Relaxed point defects in AgSiZnCuTe4 (I-4)

Each is one defect in a periodic cell, named by the atoms that it adds and removes. Nearby atoms may have rearranged, and its site needn't be the most stable one. Unless it was free, the lattice is the bulk crystal's, which may come from another functional.

One Te vacancy (Ag6Cu6Si6Te23Zn6, charge +2), relaxed in r2SCAN+rVV10:
47
Lattice="3.077 -9.2309 -5.8515 3.077 9.2309 -5.8515 9.2309 -3.077 5.8515" pbc="T T T"
Zn 6.122 -3.181 -8.876
Te 7.625 -1.47 -7.438
Te 4.614 1.446 -7.438
Te 4.694 -4.739 -7.327
Si 5.811 -0.323 -6.219
Ag 9.18 -3.206 -5.929
Si 6.166 -6.174 -5.84
Ag 3.064 -3.115 -5.819
Te 4.745 -7.665 -4.373
Te 10.865 -1.546 -4.432
Te 4.732 4.63 -4.44
Te 7.568 -4.705 -4.317
Te 13.706 -4.706 -4.339
Te 4.762 -1.453 -4.302
Cu 6.138 -9.249 -2.969
Zn 3.12 -6.168 -3.009
Cu 12.244 -3.118 -2.968
Zn 9.209 -6.193 -2.888
Cu 6.167 -3.119 -2.919
Zn 3.047 0.081 -2.938
Zn 9.658 -0.273 -2.557
Cu 5.858 3.517 -2.542
Te 7.868 4.517 -1.553
Te 10.748 -10.607 -1.475
Te 7.71 -7.885 -1.488
Te 4.514 -4.498 -1.52
Te 10.706 -4.508 -1.476
Te 7.754 -1.661 -1.509
Te 1.643 -1.622 -1.5
Te 4.586 1.653 -1.491
Te 10.742 1.775 -1.53
Ag 6.479 -5.833 -0.272
Ag 12.22 -0.007 -0.057
Si 9.248 -9.233 0.013
Si 3.091 -3.053 -0.002
Si 9.25 -3.065 0.019
Ag 6.166 -0.015 0.027
Si 9.194 3.057 0.035
Ag 12.28 6.117 0.01
Te 4.492 -1.607 1.528
Te 10.626 -1.551 1.516
Te 7.802 1.584 1.536
Te 10.622 -7.764 1.555
Te 7.882 -4.494 1.581
Cu 9.319 -6.093 2.925
Zn 6.218 -2.982 2.924
Cu 9.241 0.038 2.959

One Te vacancy (Ag6Cu6Si6Te23Zn6, charge -2), loosely relaxed in r2SCAN+rVV10:
47
Lattice="3.077 -9.2309 -5.8515 3.077 9.2309 -5.8515 9.2309 -3.077 5.8515" pbc="T T T"
Zn 6.176 -3.111 -8.799
Cu 9.305 -0.11 -8.752
Zn 6.114 2.958 -8.741
Te 7.67 -1.521 -7.38
Te 4.65 1.29 -7.358
Te 4.75 -4.815 -7.346
Si 6.262 -6.229 -5.855
Ag 3.152 -3.128 -5.825
Si 6.343 0.042 -5.81
Si 6.212 6.097 -5.824
Ag 3.125 9.172 -5.811
Ag 9.28 -2.981 -5.671
Si 12.3 -0.11 -5.746
Ag 9.266 3.084 -5.671
Zn 7.431 1.764 -4.372
Te 4.76 4.61 -4.37
Te 4.829 -7.686 -4.315
Te 7.593 -4.726 -4.291
Te 13.711 -4.678 -4.285
Te 4.857 -1.533 -4.346
Te 10.771 -1.26 -4.143
Cu 12.169 -3.061 -2.989
Zn 3.173 -0.059 -2.982
Zn 9.229 -6.244 -2.864
Zn 9.289 6.095 -2.881
Cu 6.193 -3.119 -2.798
Cu 12.337 2.907 -2.756
Cu 6.28 3.223 -2.844
Te 7.947 -1.684 -1.635
Te 4.705 1.626 -1.567
Te 10.482 1.559 -1.64
Te 10.746 -10.662 -1.475
Te 4.581 -4.606 -1.458
Te 10.725 -4.564 -1.464
Te 1.676 -1.721 -1.495
Te 7.726 -7.883 -1.389
Te 7.793 4.587 -1.342
Ag 6.325 -0.117 -0.076
Ag 12.25 0.058 -0.15
Si 9.213 -3.101 -0.012
Si 9.318 3.038 -0.008
Te 10.693 -7.797 1.531
Te 4.59 -1.646 1.494
Te 10.705 -1.641 1.491
Te 7.862 1.571 1.526
Te 7.949 -4.6 1.628
Cu 9.29 -0.056 2.927

One Te vacancy (Ag6Cu6Si6Te23Zn6, charge +1, atomic moments summing to 0.6 μB), relaxed in r2SCAN+rVV10:
47
Lattice="3.077 -9.2309 -5.8515 3.077 9.2309 -5.8515 9.2309 -3.077 5.8515" pbc="T T T"
Ag 6.145 -0.021 -11.678
Zn 6.125 -3.125 -8.811
Cu 9.19 -0.074 -8.804
Zn 6.102 3.017 -8.808
Te 7.586 -1.445 -7.404
Te 4.619 1.356 -7.441
Te 4.682 -4.749 -7.331
Ag 9.144 -3.189 -5.978
Si 6.199 0.075 -5.885
Si 6.149 -6.18 -5.835
Ag 3.084 -3.086 -5.828
Te 10.853 -1.55 -4.457
Te 4.797 -1.438 -4.379
Te 4.693 4.649 -4.43
Te 4.745 -7.651 -4.332
Te 7.557 -4.7 -4.324
Te 13.699 -4.707 -4.347
Cu 12.213 -3.134 -2.987
Zn 3.106 -0.007 -2.982
Zn 9.191 -6.188 -2.89
Cu 6.118 -3.093 -2.947
Zn 9.653 -0.294 -2.569
Cu 5.839 3.503 -2.561
Te 7.849 4.497 -1.556
Te 10.734 -10.622 -1.482
Te 7.7 -7.897 -1.512
Te 4.489 -4.513 -1.544
Te 10.691 -4.512 -1.48
Te 7.742 -1.679 -1.522
Te 1.638 -1.625 -1.499
Te 4.559 1.645 -1.497
Te 10.75 1.747 -1.527
Ag 6.454 -5.849 -0.287
Ag 12.272 -0.061 -0.096
Si 9.241 -9.225 0.003
Si 3.082 -3.074 -0.007
Si 9.252 -3.058 0.02
Ag 6.168 -0.007 0.011
Si 9.199 3.046 0.024
Te 10.629 -7.751 1.522
Te 4.494 -1.609 1.496
Te 10.65 -1.571 1.524
Te 7.801 1.583 1.537
Te 7.868 -4.504 1.565
Cu 9.313 -6.104 2.921
Zn 6.192 -2.996 2.911
Cu 9.242 0.014 2.95

One Te vacancy (Ag6Cu6Si6Te23Zn6, charge -1, atomic moments summing to 0.6 μB), relaxed in r2SCAN+rVV10:
47
Lattice="3.077 -9.2309 -5.8515 3.077 9.2309 -5.8515 9.2309 -3.077 5.8515" pbc="T T T"
Cu 9.306 -0.089 -8.761
Zn 6.14 2.972 -8.775
Zn 6.192 -3.099 -8.738
Te 4.642 1.315 -7.389
Te 4.76 -4.818 -7.335
Te 7.698 -1.465 -7.322
Si 6.276 -6.213 -5.841
Ag 3.158 -3.144 -5.81
Si 6.255 0.052 -5.834
Si 6.215 6.113 -5.818
Ag 3.124 9.172 -5.82
Ag 9.324 -3 -5.661
Si 12.321 -0.117 -5.746
Ag 9.303 3.094 -5.748
Zn 7.323 1.848 -4.471
Te 4.746 4.612 -4.381
Te 4.836 -7.689 -4.335
Te 7.616 -4.72 -4.285
Te 13.738 -4.704 -4.293
Te 4.866 -1.51 -4.328
Te 10.799 -1.274 -4.137
Cu 12.182 -3.103 -2.998
Zn 3.133 -0.056 -2.968
Zn 9.256 -6.24 -2.858
Zn 9.302 6.117 -2.879
Cu 6.205 -3.129 -2.797
Cu 6.2 3.257 -2.801
Cu 12.322 2.905 -2.744
Te 7.955 -1.693 -1.633
Te 10.479 1.537 -1.648
Te 10.763 -10.66 -1.473
Te 4.574 -4.603 -1.457
Te 1.666 -1.732 -1.493
Te 4.685 1.595 -1.544
Te 7.753 -7.897 -1.403
Te 10.743 -4.574 -1.449
Te 7.808 4.557 -1.371
Ag 6.329 -0.136 -0.075
Ag 12.229 0.041 -0.139
Si 9.207 -3.119 -0.014
Si 9.328 3.009 0.001
Te 10.686 -7.79 1.541
Te 10.685 -1.653 1.493
Te 4.587 -1.642 1.507
Te 7.86 1.562 1.524
Te 7.934 -4.614 1.637
Cu 9.297 -0.044 2.927

One Ag vacancy (Ag5Cu6Si6Te24Zn6, charge -1), relaxed in r2SCAN+rVV10:
47
Lattice="3.077 -9.2309 -5.8515 3.077 9.2309 -5.8515 9.2309 -3.077 5.8515" pbc="T T T"
Zn 6.106 -3.032 -8.854
Te 4.689 -4.737 -7.392
Te 7.619 -1.403 -7.383
Te 4.68 1.401 -7.386
Ag 9.243 -3.068 -5.877
Si 6.141 -0.009 -5.863
Ag 3.082 3.068 -5.854
Si 6.132 -6.17 -5.849
Ag 3.074 -3.099 -5.848
Te 4.64 -7.718 -4.536
Te 13.818 -4.594 -4.515
Te 7.568 -4.676 -4.362
Te 4.729 -1.477 -4.331
Te 10.906 -1.469 -4.347
Te 7.557 1.461 -4.34
Te 4.752 4.677 -4.347
Cu 6.091 -9.178 -3.002
Zn 3.12 -6.208 -3.013
Cu 12.366 -3.129 -2.995
Zn 9.223 -6.155 -2.932
Cu 6.155 -3.091 -2.931
Zn 3.026 -0.052 -2.865
Zn 9.233 -0.012 -2.924
Cu 6.155 3.076 -2.919
Te 7.726 -7.825 -1.535
Te 4.552 -4.519 -1.531
Te 10.727 -4.485 -1.533
Te 7.751 -1.679 -1.502
Te 4.548 1.665 -1.512
Te 10.701 1.668 -1.507
Te 7.774 4.468 -1.512
Te 10.798 -10.739 -1.329
Te 1.523 -1.57 -1.331
Si 9.244 -9.235 -0.038
Ag 6.168 -6.147 0.017
Si 3.069 -3.077 -0.035
Si 9.246 -3.088 -0.001
Ag 6.137 -0.007 0.02
Si 9.249 3.079 0.035
Te 10.614 -7.743 1.531
Te 7.836 -4.544 1.536
Te 4.478 -1.622 1.534
Te 10.639 -1.607 1.528
Te 7.828 1.58 1.536
Cu 9.287 -6.103 3.003
Zn 6.201 -3.017 2.988
Cu 9.183 -0.06 2.998

One Zn vacancy (Ag6Cu6Si6Te24Zn5, charge -2), relaxed in r2SCAN+rVV10:
47
Lattice="3.077 -9.2309 -5.8515 3.077 9.2309 -5.8515 9.2309 -3.077 5.8515" pbc="T T T"
Zn 6.16 -3.094 -8.777
Te 4.869 1.454 -7.501
Te 7.631 -1.423 -7.355
Te 4.698 -4.749 -7.327
Ag 3.184 2.976 -5.954
Ag 9.251 -3.079 -5.864
Si 6.074 -0.018 -5.897
Si 6.152 -6.226 -5.815
Ag 3.168 -9.124 -5.729
Te 7.573 -4.666 -4.356
Te 7.56 1.444 -4.393
Te 4.751 4.693 -4.382
Te 13.715 -4.667 -4.332
Te 4.752 -1.528 -4.326
Te 10.908 -1.479 -4.348
Te 4.671 -7.408 -4.203
Cu 6.058 -9.168 -3.001
Zn 9.221 -0.005 -2.951
Cu 6.171 3.072 -2.976
Zn 9.212 -6.138 -2.919
Zn 3.077 -0.027 -2.938
Cu 6.106 -3.17 -2.832
Cu 12.349 -3.028 -2.842
Te 4.334 -4.555 -1.645
Te 10.696 -10.618 -1.461
Te 7.713 -7.812 -1.524
Te 10.736 -4.502 -1.483
Te 7.751 -1.699 -1.519
Te 1.562 -1.618 -1.47
Te 4.572 1.661 -1.539
Te 10.724 1.659 -1.516
Te 7.772 4.471 -1.535
Ag 6.056 -6.047 -0.1
Si 3.126 -3.073 -0.057
Si 9.236 -9.132 0.046
Si 9.239 -3.087 0.001
Ag 6.156 -0.013 0.004
Si 9.253 3.069 -0.006
Ag 12.218 -6.253 0.111
Te 7.8 -4.553 1.498
Te 4.454 -1.568 1.53
Te 10.659 -1.585 1.487
Te 7.83 1.602 1.517
Te 10.694 -7.921 1.67
Cu 9.282 -6.168 2.864
Zn 6.158 -3.026 2.923
Cu 9.246 -0.008 2.954

One Zn vacancy (Ag6Cu6Si6Te24Zn5, charge -1, atomic moments summing to 0.7 μB), relaxed in r2SCAN+rVV10:
47
Lattice="3.077 -9.2309 -5.8515 3.077 9.2309 -5.8515 9.2309 -3.077 5.8515" pbc="T T T"
Zn 6.161 -3.095 -8.775
Te 4.884 1.458 -7.515
Te 7.625 -1.41 -7.357
Te 4.692 -4.745 -7.328
Ag 3.182 2.968 -5.971
Ag 9.243 -3.079 -5.872
Si 6.071 -0.009 -5.873
Ag 3.147 -9.143 -5.758
Si 6.149 -6.218 -5.812
Te 7.577 -4.663 -4.351
Te 7.569 1.451 -4.382
Te 4.744 4.682 -4.385
Te 13.716 -4.66 -4.33
Te 4.739 -1.527 -4.318
Te 10.904 -1.486 -4.349
Te 4.665 -7.455 -4.22
Cu 6.077 -9.177 -2.969
Cu 6.165 3.07 -2.975
Zn 9.226 -6.143 -2.912
Zn 3.072 -0.017 -2.923
Zn 9.227 -0.009 -2.932
Cu 6.102 -3.174 -2.839
Cu 12.35 -3.026 -2.832
Te 4.322 -4.543 -1.655
Te 10.703 -10.618 -1.476
Te 7.723 -7.804 -1.51
Te 10.74 -4.496 -1.484
Te 7.753 -1.708 -1.525
Te 1.57 -1.629 -1.474
Te 4.572 1.663 -1.533
Te 10.726 1.664 -1.515
Te 7.766 4.474 -1.539
Ag 6.037 -6.047 -0.115
Si 3.124 -3.075 -0.035
Si 9.242 -3.083 0.011
Ag 6.165 -0.017 -0.016
Si 9.246 3.077 0
Si 9.247 -9.152 0.057
Ag 12.218 -6.249 0.093
Te 7.792 -4.563 1.482
Te 4.465 -1.554 1.525
Te 10.668 -1.578 1.488
Te 7.827 1.596 1.508
Te 10.708 -7.897 1.673
Cu 9.271 -6.154 2.876
Zn 6.155 -3.032 2.928
Cu 9.25 -0.004 2.946

One Si vacancy (Ag6Cu6Si5Te24Zn6, charge -4), loosely relaxed in r2SCAN+rVV10:
47
Lattice="3.077 -9.2309 -5.8515 3.077 9.2309 -5.8515 9.2309 -3.077 5.8515" pbc="T T T"
Ag 6.13 0.011 -11.588
Cu 9.203 -0.14 -8.762
Zn 6.403 -3.014 -8.722
Zn 5.918 3.034 -8.72
Te 4.731 -4.71 -7.389
Te 7.55 -1.315 -7.279
Te 4.772 1.313 -7.294
Ag 9.154 -3.019 -5.967
Ag 3.141 2.965 -5.951
Si 6.143 -6.183 -5.862
Si 12.258 0.022 -5.855
Si 6.169 6.089 -5.859
Ag 3.194 -2.996 -5.785
Ag 9.148 3.01 -5.723
Te 4.846 -1.371 -4.422
Te 10.833 -1.432 -4.37
Te 7.448 1.367 -4.442
Te 4.783 4.608 -4.359
Te 4.751 -7.591 -4.271
Te 7.539 -4.661 -4.347
Te 13.699 -4.68 -4.217
Cu 6.021 -3.048 -2.956
Zn 3.145 -0.21 -2.986
Zn 9.154 0.197 -3.026
Cu 6.298 3.031 -2.954
Zn 9.207 -6.123 -2.918
Cu 12.309 -2.901 -2.897
Cu 12.31 3.065 -2.911
Te 7.782 -1.692 -1.588
Te 4.531 1.678 -1.569
Te 10.714 -10.628 -1.49
Te 7.715 -7.824 -1.548
Te 4.524 -4.549 -1.529
Te 10.724 -4.456 -1.522
Te 10.733 1.651 -1.452
Te 7.778 4.504 -1.47
Te 1.566 -1.677 -1.429
Ag 6.189 0.01 -0.09
Si 9.237 -3.049 -0.013
Si 9.293 3.119 0.02
Te 10.633 -7.689 1.418
Te 7.824 -4.563 1.49
Te 4.528 -1.613 1.452
Te 10.662 -1.63 1.549
Te 7.823 1.623 1.491
Zn 6.163 -3.081 2.918
Cu 9.259 0.019 2.928

One Si vacancy (Ag6Cu6Si5Te24Zn6, charge -3, atomic moments summing to 0.7 μB), loosely relaxed in r2SCAN+rVV10:
47
Lattice="3.077 -9.2309 -5.8515 3.077 9.2309 -5.8515 9.2309 -3.077 5.8515" pbc="T T T"
Ag 6.131 0.014 -11.605
Cu 9.197 -0.109 -8.782
Zn 6.336 -3.001 -8.73
Zn 5.982 3.006 -8.731
Te 4.717 -4.702 -7.379
Te 7.525 -1.26 -7.31
Te 4.795 1.253 -7.327
Si 6.162 -6.169 -5.882
Ag 9.144 -2.993 -5.934
Ag 3.17 2.947 -5.915
Si 6.163 6.097 -5.856
Ag 3.181 -3.002 -5.756
Ag 9.162 3.014 -5.735
Te 4.847 -1.358 -4.435
Te 10.83 -1.417 -4.359
Te 7.469 1.383 -4.432
Te 4.766 -7.589 -4.306
Te 13.684 -4.679 -4.252
Te 7.533 -4.644 -4.349
Te 4.779 4.62 -4.333
Cu 6.004 -3.047 -2.964
Zn 3.142 -0.221 -2.98
Zn 9.152 0.201 -2.987
Zn 9.213 -6.122 -2.922
Cu 12.29 -2.934 -2.905
Cu 6.287 3.033 -2.947
Cu 12.31 3.068 -2.913
Te 7.775 -1.701 -1.592
Te 4.534 1.667 -1.574
Te 10.722 -10.625 -1.499
Te 7.723 -7.819 -1.539
Te 4.525 -4.548 -1.521
Te 10.726 -4.473 -1.505
Te 7.764 4.514 -1.477
Te 1.563 -1.68 -1.429
Te 10.75 1.649 -1.443
Ag 6.186 -0.002 -0.092
Si 9.202 -9.208 -0.005
Si 9.233 -3.052 -0.011
Si 9.27 3.102 0.015
Te 10.644 -7.713 1.459
Te 7.825 -4.563 1.494
Te 4.522 -1.607 1.462
Te 10.672 -1.641 1.544
Te 7.814 1.609 1.49
Zn 6.167 -3.077 2.917
Cu 9.27 0.018 2.919

One interstitial Te atom (Ag6Cu6Si6Te25Zn6, charge -2), loosely relaxed in r2SCAN+rVV10:
49
Lattice="3.077 -9.2309 -5.8515 3.077 9.2309 -5.8515 9.2309 -3.077 5.8515" pbc="T T T"
Zn 6.1 -3.081 -8.736
Te 7.692 -1.442 -7.363
Te 4.74 1.456 -7.422
Te 4.818 -4.77 -7.199
Ag 3.221 -8.937 -5.956
Si 6.207 0.025 -5.928
Ag 9.09 3.209 -5.848
Si 5.998 6.152 -5.771
Ag 9.116 -3.161 -5.673
Si 6.58 -6.02 -5.619
Te 8.919 -7.123 -5.153
Te 4.796 -1.62 -4.665
Te 13.957 -4.535 -4.451
Te 10.958 -1.507 -4.364
Te 4.894 -7.516 -4.332
Te 7.563 1.472 -4.347
Te 4.716 4.629 -4.269
Te 7.301 -4.179 -3.843
Zn 3.183 -6.112 -2.974
Cu 12.415 -3.115 -2.98
Zn 3.27 -0.507 -2.991
Zn 9.3 0.022 -3.001
Cu 6.164 -9.224 -2.923
Zn 9.176 6.111 -2.896
Zn 8.863 -6.012 -2.842
Cu 6.157 2.944 -2.814
Cu 5.972 -2.424 -2.516
Te 3.968 1.788 -2.152
Te 10.641 -4.492 -1.684
Te 10.7 -10.548 -1.648
Te 10.821 1.694 -1.605
Te 4.478 -4.297 -1.498
Te 1.509 -1.676 -1.509
Te 7.645 -7.829 -1.358
Te 7.758 4.443 -1.403
Te 7.819 -1.233 -1.224
Ag 5.212 -0.266 -0.836
Ag 12.166 -6.209 -0.241
Si 9.191 -3.073 -0.129
Si 9.254 -9.216 -0.022
Ag 12.283 -0.019 -0.008
Si 9.454 3.069 0.043
Te 10.851 -1.943 1.397
Te 10.686 -7.748 1.475
Te 7.79 -4.516 1.452
Te 4.433 -1.618 1.49
Te 8.596 1.563 1.811
Cu 9.248 -6.119 2.802
Cu 9.795 -0.361 3.035

One interstitial Te atom (Ag6Cu6Si6Te25Zn6, charge -1, atomic moments summing to 0.6 μB), loosely relaxed in r2SCAN+rVV10:
49
Lattice="3.077 -9.2309 -5.8515 3.077 9.2309 -5.8515 9.2309 -3.077 5.8515" pbc="T T T"
Zn 6.107 -3.081 -8.722
Te 7.688 -1.435 -7.361
Te 4.741 1.447 -7.392
Te 4.806 -4.762 -7.189
Ag 3.23 -8.99 -5.916
Si 6.211 0.016 -5.903
Si 6.043 6.138 -5.805
Si 6.554 -6.068 -5.661
Ag 9.203 -3.106 -5.729
Te 4.797 -1.574 -4.544
Te 13.94 -4.515 -4.399
Te 7.606 1.472 -4.364
Te 4.895 -7.528 -4.328
Te 10.958 -1.483 -4.323
Te 4.694 4.656 -4.318
Te 7.43 -4.254 -3.963
Te 11.511 -7.464 -3.945
Zn 3.08 -0.382 -3.084
Zn 3.175 -6.121 -2.964
Zn 9.282 0.022 -2.965
Cu 6.192 3.035 -2.954
Cu 6.166 -9.237 -2.927
Zn 9.002 -6.071 -2.901
Cu 12.391 -3.105 -2.927
Zn 9.183 6.129 -2.916
Cu 6.088 -2.579 -2.572
Te 4.067 1.826 -2.152
Te 10.691 -10.595 -1.583
Te 10.658 -4.467 -1.577
Te 4.522 -4.353 -1.5
Te 1.513 -1.692 -1.505
Te 10.768 1.698 -1.54
Te 7.708 -7.837 -1.426
Te 7.752 4.466 -1.444
Te 7.819 -1.296 -1.221
Ag 5.139 -0.439 -0.981
Ag 12.228 -6.183 -0.148
Si 9.186 -3.071 -0.061
Si 9.257 -9.214 0.004
Ag 6.096 -6.077 -0.03
Ag 12.283 -0.027 -0.021
Si 9.419 3.154 0.047
Te 5.845 1.914 0.55
Te 10.685 -7.745 1.5
Te 7.796 -4.536 1.482
Te 10.735 -1.781 1.453
Te 4.435 -1.624 1.475
Cu 9.227 -6.156 2.849
Cu 9.586 -0.222 3.062

One interstitial Te atom (Ag6Cu6Si6Te25Zn6, charge -3, atomic moments summing to 0.6 μB), loosely relaxed in r2SCAN+rVV10:
49
Lattice="3.077 -9.2309 -5.8515 3.077 9.2309 -5.8515 9.2309 -3.077 5.8515" pbc="T T T"
Zn 6.067 -3.086 -8.727
Te 7.696 -1.449 -7.365
Te 4.758 1.475 -7.419
Te 4.84 -4.812 -7.18
Ag 3.239 -8.989 -5.922
Si 6.224 0.032 -5.941
Ag 9.093 3.18 -5.866
Si 5.971 6.155 -5.814
Ag 9.094 -3.162 -5.674
Si 6.677 -6.04 -5.622
Te 9.006 -7.168 -5.127
Te 4.824 -1.605 -4.651
Te 13.95 -4.56 -4.443
Te 10.951 -1.527 -4.355
Te 4.916 -7.507 -4.348
Te 7.573 1.466 -4.341
Te 4.661 4.65 -4.333
Te 7.343 -4.195 -3.802
Zn 3.195 -6.103 -2.997
Cu 12.44 -3.112 -2.974
Zn 3.27 -0.465 -3.006
Zn 9.332 0.031 -2.984
Zn 9.086 6.162 -2.996
Cu 6.154 -9.225 -2.927
Cu 6.161 3.041 -2.907
Zn 8.948 -6.013 -2.841
Cu 6.01 -2.423 -2.502
Te 4.028 1.827 -2.169
Te 10.65 -10.646 -1.601
Te 10.68 -4.472 -1.629
Te 1.5 -1.679 -1.562
Te 10.8 1.683 -1.574
Te 4.487 -4.298 -1.507
Te 7.665 4.588 -1.532
Te 7.674 -7.836 -1.382
Te 7.841 -1.221 -1.196
Ag 5.215 -0.266 -0.924
Ag 12.212 -6.234 -0.219
Si 9.198 -3.071 -0.103
Si 9.241 -9.248 -0.019
Ag 12.247 -0.051 -0.033
Si 9.317 3.039 0.099
Te 7.766 -4.513 1.447
Te 10.83 -1.921 1.438
Te 4.397 -1.552 1.386
Te 10.67 -7.756 1.461
Te 8.646 1.591 2.064
Cu 9.204 -6.147 2.797
Cu 9.716 -0.437 3.131

Te in place of one Ag atom (Ag5Cu6Si6Te25Zn6, charge +3), loosely relaxed in r2SCAN+rVV10:
48
Lattice="3.077 -9.2309 -5.8515 3.077 9.2309 -5.8515 9.2309 -3.077 5.8515" pbc="T T T"
Zn 6.219 -3.124 -8.743
Cu 9.225 -0.008 -8.749
Zn 6.037 3.095 -8.696
Te 4.668 -4.743 -7.36
Te 7.621 -1.41 -7.366
Te 4.639 1.379 -7.351
Si 6.237 -6.107 -5.938
Ag 9.22 -3.072 -5.871
Si 6.149 -0.008 -5.862
Ag 3.098 -3.046 -5.849
Si 12.216 0.056 -5.776
Ag 9.232 3.086 -5.831
Si 6.213 6.07 -5.76
Te 7.565 1.473 -4.377
Te 13.592 -4.8 -4.251
Te 7.56 -4.67 -4.324
Te 4.775 -1.496 -4.343
Te 10.863 -1.495 -4.33
Te 4.723 4.619 -4.341
Te 4.847 -7.505 -4.249
Zn 3.153 0.062 -3.008
Cu 6.165 3.039 -2.956
Zn 9.181 6.07 -2.989
Zn 9.243 -6.131 -2.936
Cu 6.179 -3.075 -2.906
Cu 12.278 -3.071 -2.918
Zn 9.193 -0.005 -2.949
Te 10.538 -10.474 -1.62
Te 1.775 -1.824 -1.604
Te 7.743 -7.801 -1.525
Te 4.557 -4.489 -1.53
Te 10.707 -4.492 -1.499
Te 7.756 -1.66 -1.499
Te 4.611 1.637 -1.5
Te 10.717 1.636 -1.548
Te 7.709 4.477 -1.532
Si 9.199 3.025 -0.117
Si 9.24 -3.061 -0.009
Ag 6.186 -0.024 0.036
Ag 12.274 -0.02 -0.008
Te 10.653 -7.732 1.49
Te 7.85 -4.555 1.505
Te 4.482 -1.585 1.536
Te 10.634 -1.601 1.53
Te 7.853 1.63 1.517
Cu 9.233 -6.171 2.913
Cu 9.255 0.014 2.905
Te 9.251 -3.059 5.801

Te in place of one Ag atom (Ag5Cu6Si6Te25Zn6, charge +1), loosely relaxed in r2SCAN+rVV10:
48
Lattice="3.077 -9.2309 -5.8515 3.077 9.2309 -5.8515 9.2309 -3.077 5.8515" pbc="T T T"
Zn 6.275 -3.129 -8.824
Zn 6.15 3.072 -8.748
Te 4.73 -4.733 -7.386
Te 7.64 -1.399 -7.404
Te 4.686 1.38 -7.378
Si 6.278 -6.118 -5.94
Ag 3.116 -3.076 -5.873
Ag 9.272 -3.034 -5.905
Si 6.153 -0.026 -5.861
Ag 9.227 3.127 -5.752
Te 14.81 -2.566 -5.559
Te 7.627 -4.639 -4.386
Te 10.921 -1.474 -4.369
Te 7.581 1.429 -4.352
Te 4.78 4.605 -4.402
Te 4.915 -7.526 -4.31
Te 4.753 -1.494 -4.339
Te 13.54 -4.866 -4.226
Cu 6.217 -9.268 -2.952
Cu 6.189 -3.089 -2.955
Cu 6.175 3.031 -2.967
Zn 9.189 6.015 -3.027
Zn 9.23 -6.139 -2.94
Cu 12.251 -3.064 -2.873
Zn 3.056 -0.092 -2.875
Zn 9.226 -0.05 -2.946
Cu 12.419 3.062 -2.83
Te 10.47 -10.387 -1.728
Te 4.594 1.622 -1.555
Te 7.663 -7.719 -1.513
Te 4.639 -4.542 -1.538
Te 10.682 -4.502 -1.48
Te 7.755 -1.69 -1.507
Te 10.724 1.617 -1.548
Te 7.733 4.448 -1.53
Te 1.64 -1.694 -1.362
Si 3.139 -3.164 -0.06
Si 9.195 2.979 -0.088
Si 9.144 -9.085 0.023
Si 9.22 -3.084 0.018
Ag 12.288 -0.056 -0.013
Ag 6.143 -0.045 -0.002
Te 10.684 -7.73 1.518
Te 4.498 -1.665 1.489
Te 10.668 -1.651 1.535
Te 7.799 1.57 1.491
Te 7.907 -4.597 1.573
Cu 9.324 0.03 2.865

Te in place of one Ag atom (Ag5Cu6Si6Te25Zn6, charge +2, atomic moments summing to 0.6 μB), loosely relaxed in r2SCAN+rVV10:
48
Lattice="3.077 -9.2309 -5.8515 3.077 9.2309 -5.8515 9.2309 -3.077 5.8515" pbc="T T T"
Zn 6.193 -3.092 -8.842
Zn 6.073 3.09 -8.763
Te 4.689 -4.707 -7.39
Te 7.601 -1.393 -7.427
Te 4.658 1.384 -7.39
Si 6.274 -6.046 -5.953
Ag 9.245 -3.013 -5.937
Si 6.151 -0.005 -5.877
Ag 3.098 -3.051 -5.847
Si 12.158 0.129 -5.778
Ag 9.241 3.104 -5.768
Si 6.276 5.989 -5.766
Te 7.619 -4.61 -4.364
Te 7.565 1.454 -4.361
Te 4.725 4.589 -4.359
Te 4.881 -7.473 -4.344
Te 13.56 -4.799 -4.342
Te 4.768 -1.481 -4.34
Te 10.856 -1.475 -4.337
Zn 3.131 0.039 -2.958
Cu 6.157 3.028 -2.952
Cu 6.147 -9.218 -2.947
Zn 9.233 -6.123 -2.938
Cu 6.186 -3.075 -2.93
Cu 12.283 -3.075 -2.945
Zn 9.182 -0.034 -2.931
Cu 12.318 3.076 -2.854
Zn 9.222 6.097 -2.91
Te 10.514 -10.44 -1.511
Te 7.676 -7.741 -1.533
Te 4.622 -4.556 -1.55
Te 10.709 -4.485 -1.502
Te 1.831 -1.865 -1.521
Te 7.741 -1.678 -1.474
Te 4.61 1.638 -1.493
Te 10.689 1.618 -1.524
Te 7.712 4.453 -1.531
Te 0.102 0.046 -0.125
Si 9.139 2.97 -0.076
Si 9.234 -3.079 0.017
Ag 6.135 -0.061 0.045
Ag 12.265 -0.065 -0.013
Te 10.623 -7.701 1.511
Te 7.786 1.563 1.535
Te 7.86 -4.55 1.569
Te 4.486 -1.642 1.564
Te 10.62 -1.611 1.566
Cu 9.235 0.005 2.956
